Relaxed crystal structures

HfTi4N6 (Cmcm), relaxed in r2SCAN:
{"group": "Cmcm", "cell": {"a": 2.962, "b": 9.829, "c": 15.168}, "sites": [["Hf", "4c", 0, 0.1491, 0.25], ["Ti", "8f", 0, 0.103, 0.6335], ["Ti", "8f", 0, 0.3654, 0.5459], ["N", "4a", 0, 0, 0], ["N", "4c", 0, 0.8091, 0.25], ["N", "8f", 0, 0.2691, 0.0852], ["N", "8f", 0, 0.4592, 0.6634]]}

HfTi4N6 (C2/m), relaxed in r2SCAN:
{"group": "C2/m", "cell": {"a": 5.238, "b": 9.088, "c": 5.198, "beta": 110.32}, "sites": [["Hf", "2c", 0, 0, 0.5], ["Ti", "4g", 0, 0.1703, 0], ["Ti", "4h", 0, 0.3404, 0.5], ["N", "4i", 0.247, 0, 0.2518], ["N", "8j", 0.2576, 0.322, 0.2548]]}

ScTi2N2 (Immm), relaxed in r2SCAN:
{"group": "Immm", "cell": {"a": 3.111, "b": 4.126, "c": 9.604}, "sites": [["Sc", "2a", 0, 0, 0], ["Ti", "4i", 0, 0, 0.3107], ["N", "4j", 0.5, 0, 0.1678]]}

Ti3N2 (Immm), relaxed in r2SCAN:
{"group": "Immm", "cell": {"a": 3.019, "b": 4.13, "c": 9.096}, "sites": [["Ti", "2a", 0, 0, 0], ["Ti", "4i", 0, 0, 0.317], ["N", "4j", 0.5, 0, 0.163]]}

ScTi2N2 (C2/m), relaxed in r2SCAN:
{"group": "C2/m", "cell": {"a": 15.56, "b": 3.103, "c": 5.141, "beta": 102.01}, "sites": [["Sc", "4i", 0.9106, 0, 0.2751], ["Ti", "4i", 0.5725, 0, 0.213], ["Ti", "4i", 0.767, 0, 0.7724], ["N", "2a", 0, 0, 0], ["N", "2d", 0, 0.5, 0.5], ["N", "4i", 0.3302, 0, 0.0088]]}

Ti3N2 (C2/m), relaxed in r2SCAN:
{"group": "C2/m", "cell": {"a": 15.36, "b": 3.014, "c": 5.064, "beta": 106.47}, "sites": [["Ti", "4i", 0.9161, 0, 0.2527], ["Ti", "4i", 0.5783, 0, 0.2312], ["Ti", "4i", 0.7593, 0, 0.763], ["N", "2a", 0, 0, 0], ["N", "2d", 0, 0.5, 0.5], ["N", "4i", 0.3328, 0, 0.0137]]}

Ti4GeN3 (P63/mmc), relaxed in r2SCAN:
{"group": "P6_3/mmc", "cell": {"a": 3.008, "c": 22.652}, "sites": [["Ti", "4e", 0, 0, 0.1582], ["Ti", "4f", "1/3", "2/3", 0.055], ["Ge", "2c", "1/3", "2/3", 0.25], ["N", "2a", 0, 0, 0], ["N", "4f", "1/3", "2/3", 0.6078]]}
